Monoclinic KTlGe2H6 from first principles

KTlGe2H6 was derived from KGeH3 (P21/m; itself a constructed crystal) by replacing 50% of the K by Rb in an ordered pattern, then replacing Rb by Tl.

How was it computed?
Our DFT code relaxed the cell in HSE06, with our DFT code's soft PAW datasets, plane waves to 420 eV, Gaussian smearing of 0.02 eV. A copy was also relaxed with r2SCAN (our DFT code).

Computing times, on virtual CPUs of a shared AMD EPYC server
Method | k-points | One run
HSE06 (our DFT code) | 6×5×4 | 73 s on 2 CPUs
r2SCAN (our DFT code) | 6×5×4 | 56 s on 1 CPU
r2SCAN+rVV10 (our DFT code) | 6×5×4 | 29 s on 1 CPU
Hartree-Fock (VASP) | 3×3×2 | not given
One run is the wall time to compute the 10-atom cell from scratch, at fixed geometry with those k-points, plus any analysis of its bands, orbitals and charges, which differs between methods.

Spin-orbit coupling is left out of the properties listed below, though the crystal holds Tl.

What does the calculation predict?
Method | Band gap (eV) | Formation energy (eV/atom) | Volume per atom (Å³) | Bulk modulus (GPa)
HSE06 | 2.69 | 0.035 | 17.85 | 9
r2SCAN | 2.36 | 0.006 | 17.11 | 12

In HSE06 the gap is indirect. Hartree-Fock typically makes a semiconductor's gap 5.9 eV too wide. Hartree-Fock in the program VASP disagrees on the band gap, giving 7.88 eV. Local-orbital LDA in the program SIESTA disagrees on the volume per atom, giving 14.51 Å³. Hartree-Fock in our DFT code has no result, as it relaxes the parent to another structure.

What is known of its stability?
At 0 K, PBEsol in our DFT code finds no imaginary vibration at the zone centre, though the machine-learned potential PET-OMat-S finds a vibration that is very soft or unstable. In HSE06 it is unstable against its elements.

Where are the atoms?
The crystal is monoclinic (Pm). Its primitive cell in JSON:
{"lattice_angstrom": [[4.9503, 0.0, -0.0088], [0.0, 5.4248, 0.0], [-2.2979, 0.0, 6.6516]], "species": ["H", "H", "H", "H", "H", "H", "Tl", "K", "Ge", "Ge"], "fractional": [[0.7084, 0.25, 0.8475], [0.302, 0.75, 0.1236], [0.293, 0.0335, 0.6725], [0.6749, 0.9646, 0.3481], [0.6749, 0.5354, 0.3481], [0.293, 0.4665, 0.6725], [0.1875, 0.25, 0.2289], [0.841, 0.75, 0.7404], [0.3815, 0.25, 0.8347], [0.6436, 0.75, 0.1838]]}